Relaxed point defects in Ag2BeSiO4 (I-4)

Each is one defect in a periodic cell, named by the atoms that it adds and removes. Nearby atoms may have rearranged, and its site needn't be the most stable one. Unless it was free, the lattice is the bulk crystal's, which may come from another functional.

One O vacancy (Ag16Be8O31Si8, charge +2), loosely relaxed in r2SCAN:
63
Lattice="-9.7324 0 0 0 -9.7324 0 -4.8662 -4.8662 7.5017" pbc="T T T"
Be -7.3 -7.253 0.019
Ag -9.682 -4.933 0.001
Ag -5.004 -9.684 0.133
Be -7.342 -2.393 0.116
O -3.076 -8.604 0.801
O -6.712 -6.022 0.915
O -3.007 -3.725 0.859
O -1.901 -1.284 0.86
O -7.876 -8.463 0.993
O -1.879 -6.163 0.954
O -7.87 -3.602 1.042
O -6.735 -1.135 1.024
Ag -9.79 -2.472 1.708
Si -2.492 -9.79 1.769
Si -2.43 -4.908 1.844
Ag -9.733 -7.269 1.871
Ag -4.856 -7.241 1.939
Si -7.274 -4.858 1.916
Ag -4.836 -2.499 1.944
Si -7.308 -9.641 1.965
O -3.695 -10.318 2.735
O -10.976 -9.242 2.696
O -10.931 -4.3 2.74
O -3.616 -5.446 2.83
O -6.054 -4.304 2.849
O -8.485 -10.21 2.948
O -6.096 -9.057 2.896
O -8.476 -5.466 2.856
Be -9.923 -10.091 3.457
Ag -2.393 -7.348 3.684
Be -9.724 -4.82 3.694
Ag -2.458 -2.495 3.686
Ag -7.272 -12.173 3.77
Be -4.842 -9.721 3.76
Be -4.832 -4.888 3.778
Ag -7.385 -7.307 3.879
O -10.321 -6.077 4.635
O -5.41 -10.952 4.668
O -10.352 -10.926 4.687
O -4.185 -8.523 4.687
O -5.4 -6.116 4.707
O -4.254 -3.655 4.705
O -9.192 -3.63 4.663
Si -9.74 -12.156 5.609
Si -4.843 -12.159 5.617
Ag -12.146 -9.707 5.613
Ag -7.297 -9.737 5.644
Si -4.805 -7.325 5.623
Ag -7.252 -4.808 5.577
Ag -12.211 -4.815 5.74
Si -9.882 -6.781 5.986
O -8.341 -6.92 6.282
O -6.067 -12.737 6.542
O -8.504 -11.558 6.495
O -6.003 -7.976 6.541
O -10.933 -12.725 6.58
O -13.37 -11.586 6.566
O -13.365 -6.721 6.605
O -10.909 -7.759 6.702
Be -7.242 -7.408 7.437
Ag -4.863 -14.572 7.49
Be -7.306 -12.182 7.452
Ag -9.744 -9.743 7.478

One O vacancy (Ag16Be8O31Si8, charge +1, atomic moments summing to 0.7 μB), loosely relaxed in r2SCAN:
63
Lattice="-9.7324 0 0 0 -9.7324 0 -4.8662 -4.8662 7.5017" pbc="T T T"
Ag -4.917 -9.687 0.048
Be -7.302 -7.259 0.033
Ag -9.691 -4.954 0.001
Be -7.343 -2.387 0.107
O -1.985 -1.242 0.756
O -3.063 -8.521 0.893
O -6.716 -6.021 0.924
O -2.999 -3.709 0.891
O -7.876 -8.47 1.01
O -1.865 -6.133 0.963
O -7.89 -3.612 1.015
O -6.797 -1.185 1.081
Ag -9.832 -2.458 1.677
Si -2.495 -9.783 1.761
Ag -4.856 -2.448 1.798
Ag -9.734 -7.277 1.936
Ag -4.865 -7.218 1.939
Si -2.434 -4.899 1.869
Si -7.279 -4.845 1.909
Si -7.289 -9.649 1.975
O -10.928 -9.297 2.651
O -3.653 -10.323 2.775
O -8.479 -5.446 2.845
O -3.623 -5.437 2.849
O -10.936 -4.285 2.766
O -6.058 -4.283 2.838
O -6.05 -9.062 2.864
O -8.44 -10.161 3.031
Be -9.901 -10.103 3.473
Ag -12.084 -7.363 3.748
Be -9.724 -4.84 3.706
Ag -2.485 -2.481 3.672
Be -4.825 -9.714 3.763
Be -4.853 -4.871 3.786
Ag -7.264 -2.461 3.769
Ag -7.401 -7.322 3.875
O -10.288 -6.137 4.596
O -10.352 -10.943 4.686
O -5.412 -10.928 4.693
O -4.188 -8.489 4.671
O -5.43 -6.094 4.735
O -9.189 -3.631 4.669
O -4.269 -3.645 4.712
Si -9.741 -12.16 5.622
Si -4.856 -12.153 5.627
Ag -7.362 -9.705 5.559
Si -4.804 -7.306 5.631
Ag -12.135 -9.677 5.667
Ag -7.351 -4.872 5.676
Ag -12.172 -4.812 5.691
Si -9.853 -6.73 6.036
O -8.328 -7.234 6.115
O -8.508 -11.556 6.51
O -10.935 -12.701 6.597
O -6.08 -12.736 6.552
O -13.374 -11.592 6.574
O -5.946 -7.988 6.589
O -13.359 -6.695 6.598
O -10.927 -7.764 6.671
Ag -9.743 -9.713 7.434
Be -7.252 -7.454 7.384
Ag -14.573 -14.568 7.492
Be -7.303 -12.155 7.477

One Be vacancy (Ag16Be7O32Si8, charge -2), loosely relaxed in r2SCAN:
63
Lattice="-9.7324 0 0 0 -9.7324 0 -4.8662 -4.8662 7.5017" pbc="T T T"
Be -7.328 -7.355 0.007
Be -2.401 -2.38 0.01
Ag -9.734 -9.738 0.148
O -7.853 -8.609 0.937
O -3.119 -8.493 0.875
O -6.731 -6.149 0.938
O -1.917 -6.043 0.884
O -7.813 -3.695 0.878
O -3.001 -3.589 0.939
O -6.616 -1.246 0.88
O -1.885 -1.128 0.943
Si -7.315 -4.913 1.828
Si -2.417 -4.824 1.832
Si -7.216 -9.807 1.864
Si -2.52 -9.658 1.868
Ag -4.865 -7.243 1.861
Ag -4.864 -2.484 1.868
Ag -9.621 -7.525 2.217
Ag -9.84 -2.207 2.21
O -8.306 -10.468 2.827
O -3.718 -10.323 2.774
O -6.016 -9.146 2.767
O -11.157 -8.999 2.823
O -8.545 -5.452 2.757
O -3.625 -5.361 2.808
O -6.104 -4.377 2.8
O -10.918 -4.279 2.757
Ag -2.447 -7.188 3.707
Be -9.731 -4.862 3.728
Be -4.866 -4.865 3.747
Ag -7.276 -2.554 3.699
Ag -2.543 -12.186 3.795
Be -4.868 -9.731 3.766
Ag -7.174 -7.283 3.792
O -10.462 -11.155 4.686
O -5.456 -10.918 4.741
O -4.286 -8.544 4.736
O -8.998 -8.299 4.666
O -5.359 -6.102 4.696
O -10.321 -6.008 4.729
O -9.141 -3.712 4.72
O -4.374 -3.623 4.686
Ag -7.537 -9.845 5.271
Ag -11.95 -9.621 5.294
Si -9.802 -12.255 5.636
Si -9.658 -7.209 5.629
Ag -12.223 -4.864 5.627
Ag -7.248 -4.862 5.632
Si -4.909 -12.15 5.666
Si -4.82 -7.312 5.668
O -10.971 -12.853 6.623
O -6.143 -12.735 6.56
O -13.421 -11.648 6.61
O -8.6 -11.614 6.556
O -10.852 -7.853 6.559
O -6.035 -7.816 6.619
O -13.313 -6.731 6.556
O -8.483 -6.622 6.616
Ag -9.725 -9.736 7.348
Be -7.352 -12.138 7.489
Ag -4.867 -9.738 7.498
Be -12.107 -7.328 7.487
Ag -9.732 -4.875 7.498

One Be vacancy (Ag16Be7O32Si8, charge -1, atomic moments summing to 1 μB), relaxed in r2SCAN:
63
Lattice="-9.7324 0 0 0 -9.7324 0 -4.8662 -4.8662 7.5017" pbc="T T T"
Be -2.394 -2.393 0
Ag -9.74 -9.737 0.156
O -7.876 -8.594 0.94
O -3.106 -8.502 0.879
O -6.734 -6.138 0.919
O -1.891 -6.055 0.915
O -7.839 -3.68 0.911
O -3 -3.597 0.921
O -6.63 -1.236 0.883
O -1.859 -1.145 0.954
Ag -4.861 -7.223 1.844
Si -7.328 -4.92 1.827
Si -2.403 -4.814 1.829
Si -7.198 -9.779 1.857
Si -2.534 -9.683 1.862
Ag -4.869 -2.506 1.85
Ag -9.649 -7.562 2.283
Ag -9.809 -2.163 2.301
O -8.561 -5.49 2.748
O -10.901 -4.241 2.748
O -3.725 -10.342 2.774
O -6.008 -9.121 2.767
O -3.611 -5.341 2.812
O -6.116 -4.396 2.806
O -8.277 -10.437 2.861
O -11.185 -9.021 2.859
Ag -2.49 -7.167 3.704
Be -9.731 -4.865 3.728
Be -4.865 -4.867 3.746
Ag -7.233 -2.576 3.698
Be -4.869 -9.731 3.768
Ag -7.161 -7.241 3.802
Ag -2.567 -2.494 3.793
O -10.441 -11.182 4.645
O -9.022 -8.277 4.632
O -5.492 -10.904 4.748
O -4.244 -8.563 4.749
O -5.339 -6.118 4.688
O -10.339 -6.007 4.728
O -9.121 -3.721 4.723
O -4.392 -3.613 4.684
Ag -7.577 -9.822 5.199
Ag -11.915 -9.66 5.215
Si -9.777 -12.266 5.641
Si -9.68 -7.2 5.636
Ag -12.239 -4.859 5.636
Ag -7.226 -4.868 5.642
Si -4.918 -12.137 5.667
Si -4.811 -7.327 5.669
O -10.869 -7.877 6.55
O -10.961 -12.84 6.62
O -6.132 -12.735 6.578
O -13.407 -11.623 6.578
O -8.586 -11.592 6.552
O -6.048 -7.837 6.59
O -13.323 -6.73 6.572
O -8.493 -6.629 6.613
Ag -9.731 -9.731 7.346
Be -12.2 -12.206 7.498
Be -7.336 -12.131 7.5
Ag -4.866 -9.737 7.497
Be -12.124 -7.334 7.496
Ag -9.732 -4.877 7.498

One Si vacancy (Ag16Be8O32Si7, charge -4), loosely relaxed in r2SCAN:
63
Lattice="-9.7324 0 0 0 -9.7324 0 -4.8662 -4.8662 7.5017" pbc="T T T"
Be -7.271 -7.338 0.094
Be -2.465 -7.248 0.077
O -2.854 -3.617 0.843
O -6.867 -1.233 0.84
O -7.932 -8.537 0.993
O -2.896 -8.477 1.026
O -6.838 -6.108 1.037
O -1.799 -6.05 0.981
O -8 -3.646 1.007
O -1.741 -1.204 0.957
Ag -9.766 -7.303 1.845
Si -7.31 -9.778 1.861
Si -2.378 -9.745 1.875
Ag -4.867 -7.289 1.871
Si -7.345 -4.847 1.902
Si -2.409 -4.808 1.858
Ag -9.747 -2.415 1.869
Ag -4.861 -2.439 1.899
O -6.046 -9.263 2.717
O -3.67 -5.325 2.718
O -8.502 -10.432 2.77
O -3.618 -10.362 2.75
O -10.94 -4.167 2.76
O -6.096 -4.23 2.764
O -10.915 -9.31 2.889
O -8.523 -5.29 2.931
Be -4.813 -9.698 3.656
Be -4.899 -4.894 3.667
Ag -12.17 -12.153 3.784
Ag -7.3 -12.182 3.792
Be -9.684 -9.907 3.83
Be -9.786 -4.695 3.843
Ag -8.267 -7.12 4.136
Ag -11.384 -7.503 4.156
O -4.247 -8.47 4.508
O -5.462 -6.123 4.512
O -5.318 -10.925 4.673
O -4.395 -3.669 4.684
O -10.377 -11.075 4.761
O -9.022 -8.935 4.799
O -10.461 -5.696 4.777
O -9.098 -3.535 4.776
Ag -7.17 -9.799 5.483
Si -4.859 -7.298 5.451
Ag -12.273 -4.784 5.509
Si -4.863 -12.16 5.623
Ag -7.216 -4.746 5.733
Si -9.736 -12.165 5.801
Ag -12.224 -9.851 5.783
O -8.105 -6.583 6.433
O -11.346 -8.018 6.481
O -5.96 -7.945 6.476
O -13.501 -6.664 6.491
O -6.104 -12.62 6.565
O -13.359 -11.699 6.572
O -10.908 -12.765 6.748
O -8.56 -11.549 6.734
Ag -9.536 -8.906 7.106
Ag -9.921 -5.779 7.094
Be -12.337 -7.348 7.426
Be -7.128 -7.247 7.396
Ag -4.867 -9.732 7.467
Ag -4.846 -4.859 7.457

One Si vacancy (Ag16Be8O32Si7, charge -3, atomic moments summing to 1 μB), loosely relaxed in r2SCAN:
63
Lattice="-9.7324 0 0 0 -9.7324 0 -4.8662 -4.8662 7.5017" pbc="T T T"
Be -7.273 -7.327 0.089
Be -2.464 -7.264 0.072
O -2.853 -3.645 0.827
O -6.862 -1.215 0.824
O -7.939 -8.527 0.993
O -2.905 -8.5 1.003
O -6.829 -6.095 1.021
O -1.792 -6.072 0.987
O -8.012 -3.643 1.01
O -1.731 -1.218 0.972
Ag -9.761 -7.308 1.827
Si -7.309 -9.761 1.861
Si -2.379 -9.748 1.874
Ag -4.866 -7.291 1.857
Si -7.343 -4.847 1.897
Si -2.41 -4.834 1.86
Ag -9.744 -2.421 1.899
Ag -4.861 -2.431 1.944
O -3.623 -10.368 2.746
O -6.046 -9.249 2.717
O -3.671 -5.345 2.722
O -8.497 -10.41 2.781
O -10.947 -4.197 2.778
O -6.094 -4.221 2.756
O -10.923 -9.296 2.898
O -8.517 -5.298 2.938
Be -4.819 -9.695 3.653
Be -4.894 -4.891 3.661
Ag -12.155 -12.157 3.779
Ag -7.31 -12.178 3.788
Be -9.691 -9.901 3.839
Be -9.775 -4.697 3.853
Ag -8.26 -7.133 4.129
Ag -11.368 -7.485 4.169
O -4.239 -8.469 4.507
O -5.471 -6.112 4.517
O -5.329 -10.921 4.673
O -4.381 -3.663 4.675
O -10.368 -11.063 4.77
O -9.044 -8.911 4.833
O -10.432 -5.713 4.826
O -9.106 -3.543 4.786
Si -4.861 -7.295 5.443
Ag -7.181 -9.823 5.49
Ag -12.27 -4.764 5.514
Si -4.863 -12.159 5.622
Ag -12.269 -9.86 5.705
Ag -7.181 -4.743 5.665
Si -9.736 -12.162 5.808
O -11.357 -8.068 6.497
O -5.978 -7.924 6.461
O -13.485 -6.679 6.478
O -8.103 -6.54 6.452
O -6.101 -12.635 6.563
O -13.366 -11.688 6.576
O -10.913 -12.778 6.74
O -8.557 -11.54 6.732
Ag -9.533 -8.779 7.107
Ag -9.923 -5.863 7.087
Be -12.349 -7.35 7.441
Be -7.115 -7.248 7.415
Ag -4.845 -4.867 7.45
Ag -4.878 -9.724 7.458

One interstitial O atom (Ag16Be8O33Si8, charge -2), loosely relaxed in r2SCAN:
65
Lattice="-9.7324 0 0 0 -9.7324 0 -4.8662 -4.8662 7.5017" pbc="T T T"
Be -7.3 -2.413 0.011
Ag -9.696 -4.829 0.13
Be -2.444 -2.437 0.083
O -2.986 -8.555 0.867
O -7.832 -8.547 0.869
O -6.867 -6.091 0.922
O -1.7 -6.132 0.918
O -6.678 -1.208 0.93
O -1.84 -1.187 0.938
O -7.784 -3.609 1.007
O -2.961 -3.544 1.1
O -4.036 -5.765 1.158
Si -7.29 -9.733 1.847
Ag -9.656 -7.264 1.825
Si -2.637 -5.03 1.832
Si -2.437 -9.715 1.859
Si -7.256 -4.882 1.9
Ag -9.781 -2.479 1.933
Ag -4.863 -2.478 1.888
Ag -5.009 -7.404 2.034
O -10.902 -4.37 2.629
O -8.511 -10.291 2.771
O -3.637 -10.266 2.838
O -6.093 -9.164 2.813
O -10.95 -9.135 2.789
O -6.02 -4.383 2.848
O -8.459 -5.42 2.867
O -3.316 -5.352 3.371
Ag -2.404 -2.586 3.633
Be -9.719 -9.697 3.714
Ag -2.42 -7.371 3.666
Be -9.778 -4.856 3.654
Ag -7.253 -2.474 3.724
Be -4.882 -9.729 3.784
Ag -7.291 -7.263 3.803
Be -4.799 -4.889 3.85
O -10.302 -10.894 4.65
O -9.161 -8.451 4.629
O -9.239 -3.607 4.562
O -5.496 -10.903 4.719
O -4.349 -8.512 4.744
O -10.273 -6.025 4.676
O -4.355 -3.553 4.672
O -5.468 -6.057 4.805
Si -9.7 -12.124 5.549
Ag -12.208 -9.768 5.522
Si -4.888 -12.112 5.637
Si -9.728 -7.244 5.583
Ag -12.137 -4.793 5.58
Ag -7.378 -4.786 5.606
Si -4.891 -7.3 5.692
Ag -7.363 -9.679 5.83
O -8.343 -11.685 6.306
O -10.893 -12.661 6.538
O -13.373 -11.557 6.526
O -11.005 -7.803 6.456
O -6.032 -12.754 6.596
O -6.109 -7.874 6.617
O -13.415 -6.74 6.633
O -8.536 -6.731 6.58
Ag -9.958 -9.488 7.336
Ag -9.725 -14.531 7.465
Be -12.155 -12.13 7.467
Be -7.302 -12.136 7.499
Ag -4.875 -4.852 7.471

One interstitial O atom (Ag16Be8O33Si8, charge -1, atomic moments summing to 0.9 μB), loosely relaxed in r2SCAN:
65
Lattice="-9.7324 0 0 0 -9.7324 0 -4.8662 -4.8662 7.5017" pbc="T T T"
Be -2.42 -7.282 0.001
Be -7.303 -2.409 0.001
Be -2.45 -2.432 0.049
Ag -9.688 -4.824 0.11
O -7.834 -8.532 0.891
O -3.011 -8.533 0.904
O -6.79 -6.083 0.924
O -1.707 -6.121 0.917
O -6.687 -1.204 0.927
O -1.862 -1.199 0.93
O -7.785 -3.619 0.983
O -3.002 -3.591 1.021
O -4.054 -5.763 1.219
Ag -9.663 -7.28 1.819
Si -2.589 -5.006 1.832
Si -7.295 -9.734 1.851
Si -2.443 -9.725 1.858
Si -7.255 -4.875 1.893
Ag -9.764 -2.459 1.92
Ag -4.868 -2.446 1.909
Ag -4.999 -7.414 2.047
O -10.933 -4.327 2.655
O -8.511 -10.296 2.782
O -3.64 -10.282 2.837
O -10.95 -9.153 2.784
O -6.093 -9.166 2.818
O -8.472 -5.413 2.84
O -6.022 -4.36 2.84
O -3.36 -5.394 3.305
Be -9.721 -9.699 3.721
Ag -2.398 -7.398 3.688
Be -9.775 -4.837 3.657
Ag -7.257 -2.46 3.731
Ag -2.402 -2.535 3.652
Be -4.88 -9.741 3.786
Ag -7.308 -7.263 3.797
Be -4.825 -4.88 3.855
O -9.165 -8.449 4.633
O -9.226 -3.588 4.569
O -10.303 -10.88 4.683
O -5.478 -10.927 4.717
O -4.343 -8.509 4.721
O -10.289 -6.014 4.669
O -4.325 -3.582 4.697
O -5.479 -6.068 4.778
Ag -12.216 -9.766 5.53
Si -9.703 -12.119 5.57
Si -4.877 -12.129 5.649
Si -9.734 -7.235 5.574
Ag -12.145 -4.803 5.56
Ag -7.374 -4.789 5.606
Si -4.892 -7.302 5.675
Ag -7.338 -9.692 5.788
O -8.375 -11.645 6.372
O -10.892 -12.677 6.548
O -13.372 -11.562 6.549
O -10.989 -7.817 6.467
O -6.038 -12.765 6.598
O -6.111 -7.881 6.597
O -13.413 -6.738 6.611
O -8.538 -6.722 6.565
Ag -9.906 -9.486 7.349
Ag -9.729 -14.548 7.46
Be -12.145 -12.135 7.476
Ag -4.866 -4.867 7.481

One interstitial Ag atom (Ag17Be8O32Si8, charge +1), loosely relaxed in r2SCAN:
65
Lattice="-9.7324 0 0 0 -9.7324 0 -4.8662 -4.8662 7.5017" pbc="T T T"
Be -2.397 -7.352 0.028
Ag -9.715 -9.749 0.063
Ag -4.88 -9.694 0.147
Ag -9.602 -5.773 0.101
Ag -9.954 -3.36 0.605
O -6.786 -6.102 0.836
O -7.842 -3.663 0.846
O -3.026 -3.631 0.841
O -1.85 -6.067 0.916
O -7.882 -8.52 0.963
O -2.927 -8.505 1.024
O -6.844 -1.227 1.005
O -1.844 -1.216 0.966
Ag -4.888 -7.298 1.831
Si -7.327 -4.888 1.788
Si -2.461 -4.837 1.802
Ag -4.916 -2.411 1.806
Si -7.293 -9.7 1.932
Si -2.406 -9.745 1.933
Ag -9.708 -7.447 2.192
O -3.668 -5.45 2.695
O -8.568 -5.407 2.725
O -6.103 -4.32 2.692
Ag -9.89 -2.046 2.693
O -3.623 -10.34 2.844
O -6.009 -9.149 2.774
O -11 -4.229 2.762
O -10.947 -9.218 2.939
O -8.428 -10.14 3.025
Be -4.906 -4.92 3.596
Be -4.859 -9.765 3.749
Ag -2.505 -7.264 3.734
Be -9.756 -4.819 3.701
Ag -7.24 -2.496 3.706
Ag -7.333 -7.306 3.756
Ag -2.602 -2.485 3.767
Be -9.693 -9.618 3.961
O -5.455 -6.144 4.479
O -5.435 -11.03 4.647
O -10.342 -6.008 4.64
O -4.373 -3.779 4.58
O -9.173 -3.583 4.621
O -4.313 -8.573 4.726
O -9.142 -8.385 4.797
O -10.257 -10.861 4.901
Si -4.872 -12.295 5.516
Si -4.92 -7.279 5.504
Ag -7.272 -4.86 5.549
Ag -12.201 -4.852 5.557
Si -9.688 -12.182 5.694
Ag -7.245 -9.788 5.721
Ag -12.206 -9.685 5.655
Si -9.782 -7.158 5.656
O -13.234 -11.835 6.315
O -6.275 -7.711 6.348
O -10.999 -7.75 6.549
O -13.479 -6.691 6.5
O -10.866 -12.839 6.608
O -6.034 -12.798 6.558
O -8.452 -11.658 6.604
O -8.614 -6.532 6.613
Ag -9.78 -9.705 7.438
Be -12.116 -12.269 7.457
Be -12.21 -7.236 7.475
Be -7.407 -7.18 7.451

One interstitial Ag atom (Ag17Be8O32Si8, charge +2, atomic moments summing to 1 μB), loosely relaxed in r2SCAN:
65
Lattice="-9.7324 0 0 0 -9.7324 0 -4.8662 -4.8662 7.5017" pbc="T T T"
Ag -9.726 -9.752 0.049
Be -2.408 -7.345 0.027
Ag -4.871 -9.698 0.147
Ag -9.636 -5.79 0.105
Ag -9.928 -3.341 0.616
O -3.024 -3.627 0.849
O -7.898 -8.52 0.942
O -6.775 -6.101 0.85
O -1.86 -6.07 0.933
O -7.844 -3.651 0.868
O -2.954 -8.505 1.015
O -6.814 -1.215 0.97
O -1.838 -1.209 0.958
Ag -4.893 -7.29 1.843
Si -7.324 -4.887 1.8
Si -2.465 -4.832 1.81
Ag -4.922 -2.423 1.815
Si -7.292 -9.698 1.9
Si -2.409 -9.74 1.927
Ag -9.691 -7.442 2.209
O -8.567 -5.414 2.733
O -3.673 -5.443 2.704
O -6.106 -4.319 2.714
Ag -9.906 -2.043 2.725
O -3.622 -10.341 2.84
O -6.02 -9.134 2.762
O -10.994 -4.221 2.764
O -10.947 -9.204 2.927
O -8.43 -10.159 2.99
Be -4.906 -4.915 3.614
Be -4.861 -9.767 3.742
Ag -2.508 -7.251 3.724
Be -9.754 -4.827 3.713
Ag -7.236 -2.497 3.716
Ag -2.626 -2.504 3.741
Ag -7.32 -7.316 3.773
Be -9.688 -9.61 3.933
O -5.457 -6.149 4.492
O -5.446 -11.022 4.638
O -10.346 -6.02 4.644
O -4.366 -3.774 4.604
O -9.165 -3.593 4.635
O -4.301 -8.579 4.731
O -9.128 -8.399 4.789
O -10.276 -10.882 4.861
Si -4.872 -12.274 5.52
Si -4.912 -7.284 5.513
Ag -12.186 -9.692 5.607
Si -9.782 -7.176 5.65
Ag -12.197 -4.855 5.565
Ag -7.267 -4.864 5.552
Si -9.691 -12.188 5.696
Ag -7.234 -9.783 5.734
O -13.23 -11.777 6.308
O -6.262 -7.73 6.361
O -11.004 -7.8 6.529
O -13.471 -6.696 6.505
O -10.867 -12.832 6.615
O -6.033 -12.783 6.564
O -8.461 -11.632 6.598
O -8.621 -6.547 6.614
Ag -9.779 -9.708 7.449
Be -12.12 -12.254 7.456
Be -12.2 -7.247 7.469
Be -7.408 -7.184 7.456

One interstitial Be atom (Ag16Be9O32Si8, charge +2), loosely relaxed in r2SCAN:
65
Lattice="-9.7324 0 0 0 -9.7324 0 -4.8662 -4.8662 7.5017" pbc="T T T"
Ag -4.91 -9.703 0.027
Be -7.263 -7.299 0.039
Ag -9.688 -4.966 0.059
Be -7.365 -2.438 0.09
Be -0.534 -2.036 0.219
O -2.926 -8.591 0.834
O -1.865 -6.084 0.88
O -3.071 -3.683 0.916
O -1.755 -1.295 0.88
O -7.813 -8.49 1.024
O -6.705 -6.072 0.957
O -7.922 -3.678 0.997
O -6.768 -1.224 0.957
Si -2.366 -9.751 1.821
Ag -4.824 -7.329 1.831
Si -2.44 -4.888 1.836
Si -7.272 -9.741 1.924
Si -7.287 -4.887 1.915
Ag -4.908 -2.422 1.887
Ag -9.757 -7.258 1.952
Ag -9.542 -2.54 2.379
O -3.587 -10.318 2.741
O -10.924 -4.302 2.731
O -10.892 -9.192 2.751
O -6.042 -9.172 2.84
O -3.62 -5.463 2.806
O -6.067 -4.288 2.82
O -8.49 -10.313 2.864
O -8.48 -5.472 2.875
Be -4.795 -9.74 3.717
Ag -2.451 -7.35 3.677
Be -4.84 -4.864 3.719
Ag -2.449 -2.436 3.742
Be -9.744 -9.729 3.777
Ag -7.345 -7.365 3.752
Be -9.745 -4.909 3.757
Ag -7.167 -12.197 3.858
O -10.327 -10.976 4.677
O -5.347 -10.917 4.681
O -9.231 -8.521 4.745
O -4.247 -8.516 4.722
O -10.379 -6.088 4.662
O -5.432 -6.081 4.662
O -9.197 -3.658 4.674
O -4.249 -3.655 4.673
Si -4.908 -7.311 5.543
Si -9.748 -12.177 5.633
Si -4.817 -12.153 5.594
Ag -7.317 -9.791 5.557
Si -9.86 -7.299 5.631
Ag -7.339 -4.888 5.585
Ag -12.149 -4.849 5.563
Ag -12.144 -9.792 5.698
O -6.095 -12.714 6.455
O -8.522 -11.595 6.538
O -11.143 -7.812 6.509
O -10.939 -12.746 6.593
O -13.365 -11.634 6.59
O -6.13 -7.8 6.6
O -8.66 -6.724 6.596
O -13.746 -6.742 6.866
Be -7.293 -12.171 7.44
Ag -14.467 -14.214 7.475
Ag -9.78 -9.743 7.487
Be -7.54 -7.365 7.466

One interstitial Si atom (Ag16Be8O32Si9, charge +4), loosely relaxed in r2SCAN:
65
Lattice="-9.7324 0 0 0 -9.7324 0 -4.8662 -4.8662 7.5017" pbc="T T T"
Ag -4.96 -9.66 0.038
Ag -4.942 -4.872 0.038
Be -7.269 -7.322 0.111
Ag -9.562 -4.949 0.132
Be -7.421 -2.57 0.146
Si -0.808 -2.545 0.424
O -1.765 -1.13 0.636
O -2.912 -8.473 0.847
O -1.717 -6.007 0.822
O -2.315 -3.413 0.925
O -6.862 -1.305 0.9
O -7.891 -8.558 1.004
O -6.679 -6.159 1.101
O -7.917 -3.799 1.094
Si -2.392 -9.688 1.772
Ag -4.788 -7.333 1.814
Si -2.209 -4.835 1.838
Ag -4.916 -2.428 1.842
Si -7.343 -9.829 1.874
Ag -9.736 -7.323 1.979
Si -7.225 -4.952 2.041
O -3.644 -10.336 2.594
O -3.568 -5.2 2.605
Ag -9.557 -2.596 2.578
O -8.569 -10.412 2.833
O -6.123 -9.26 2.804
O -10.933 -9.24 2.757
O -10.724 -4.36 2.827
O -5.991 -4.206 2.809
O -8.341 -5.525 3.1
Ag -2.505 -7.26 3.581
Be -4.825 -9.732 3.656
Ag -7.349 -7.503 3.661
Be -4.716 -4.716 3.678
Ag -2.457 -12.051 3.767
Be -9.802 -9.759 3.793
Ag -7.09 -12.152 3.879
Be -9.653 -4.976 3.904
O -4.288 -8.435 4.596
O -10.337 -11.018 4.694
O -5.285 -10.838 4.724
O -10.465 -6.127 4.686
O -5.222 -5.896 4.679
O -4.15 -3.539 4.666
O -9.305 -8.56 4.768
O -9.148 -3.661 4.792
Si -4.947 -7.253 5.443
Ag -7.335 -9.823 5.479
Ag -7.238 -4.838 5.508
Si -4.783 -12.096 5.623
Si -10.045 -7.392 5.626
Ag -12.136 -4.797 5.576
Si -9.737 -12.159 5.712
Ag -12.226 -9.854 5.654
O -6.357 -7.672 6.313
O -6.091 -12.672 6.419
O -11.34 -7.934 6.456
O -8.533 -11.491 6.601
O -10.933 -12.721 6.662
O -13.368 -11.599 6.684
O -9.001 -6.807 6.745
O -13.962 -7.028 7.012
Ag -14.437 -14.299 7.331
Be -7.712 -7.231 7.251
Be -7.249 -12.111 7.417

One interstitial Si atom (Ag16Be8O32Si9, charge +3, atomic moments summing to 0.8 μB), loosely relaxed in r2SCAN:
65
Lattice="-9.7324 0 0 0 -9.7324 0 -4.8662 -4.8662 7.5017" pbc="T T T"
Ag -4.941 -9.654 0.046
Ag -4.941 -4.873 0.045
Be -7.267 -7.312 0.114
Ag -9.578 -4.968 0.102
Be -7.444 -2.532 0.126
Si -0.77 -2.564 0.46
O -1.779 -1.156 0.602
O -2.892 -8.488 0.859
O -1.757 -6.018 0.853
O -2.444 -3.444 0.91
O -6.866 -1.279 0.919
O -7.88 -8.537 1.025
O -6.698 -6.138 1.099
O -7.913 -3.77 1.056
Si -2.354 -9.719 1.755
Ag -4.783 -7.325 1.829
Si -2.287 -4.832 1.84
Ag -4.914 -2.435 1.814
Si -7.302 -9.788 1.903
Ag -9.747 -7.308 1.972
Si -7.269 -4.925 2.019
O -3.589 -10.344 2.619
O -3.672 -5.237 2.557
Ag -9.514 -2.581 2.566
O -10.868 -9.28 2.713
O -6.033 -9.214 2.764
O -6.058 -4.199 2.843
O -10.89 -4.391 2.915
O -8.446 -10.331 2.953
O -8.423 -5.504 3.035
Be -4.778 -9.73 3.649
Ag -2.479 -7.277 3.577
Ag -2.426 -12.102 3.711
Ag -7.374 -7.469 3.7
Be -4.772 -4.744 3.665
Be -9.751 -9.759 3.797
Ag -7.089 -12.129 3.872
Be -9.725 -4.967 3.883
O -4.26 -8.437 4.596
O -5.29 -5.946 4.635
O -10.314 -11.016 4.694
O -5.259 -10.85 4.705
O -10.478 -6.143 4.701
O -4.175 -3.575 4.659
O -9.296 -8.549 4.786
O -9.174 -3.692 4.801
Si -4.93 -7.258 5.442
Ag -7.31 -9.816 5.526
Ag -7.255 -4.837 5.506
Si -4.776 -12.11 5.611
Ag -12.204 -9.855 5.634
Si -10.03 -7.38 5.648
Ag -12.144 -4.796 5.569
Si -9.733 -12.17 5.705
O -6.314 -7.699 6.344
O -6.076 -12.67 6.431
O -11.318 -7.928 6.481
O -8.522 -11.518 6.595
O -10.93 -12.712 6.668
O -13.354 -11.617 6.659
O -8.966 -6.776 6.734
O -13.928 -6.958 6.947
Be -7.683 -7.221 7.27
Ag -14.432 -14.317 7.366
Be -7.244 -12.118 7.434
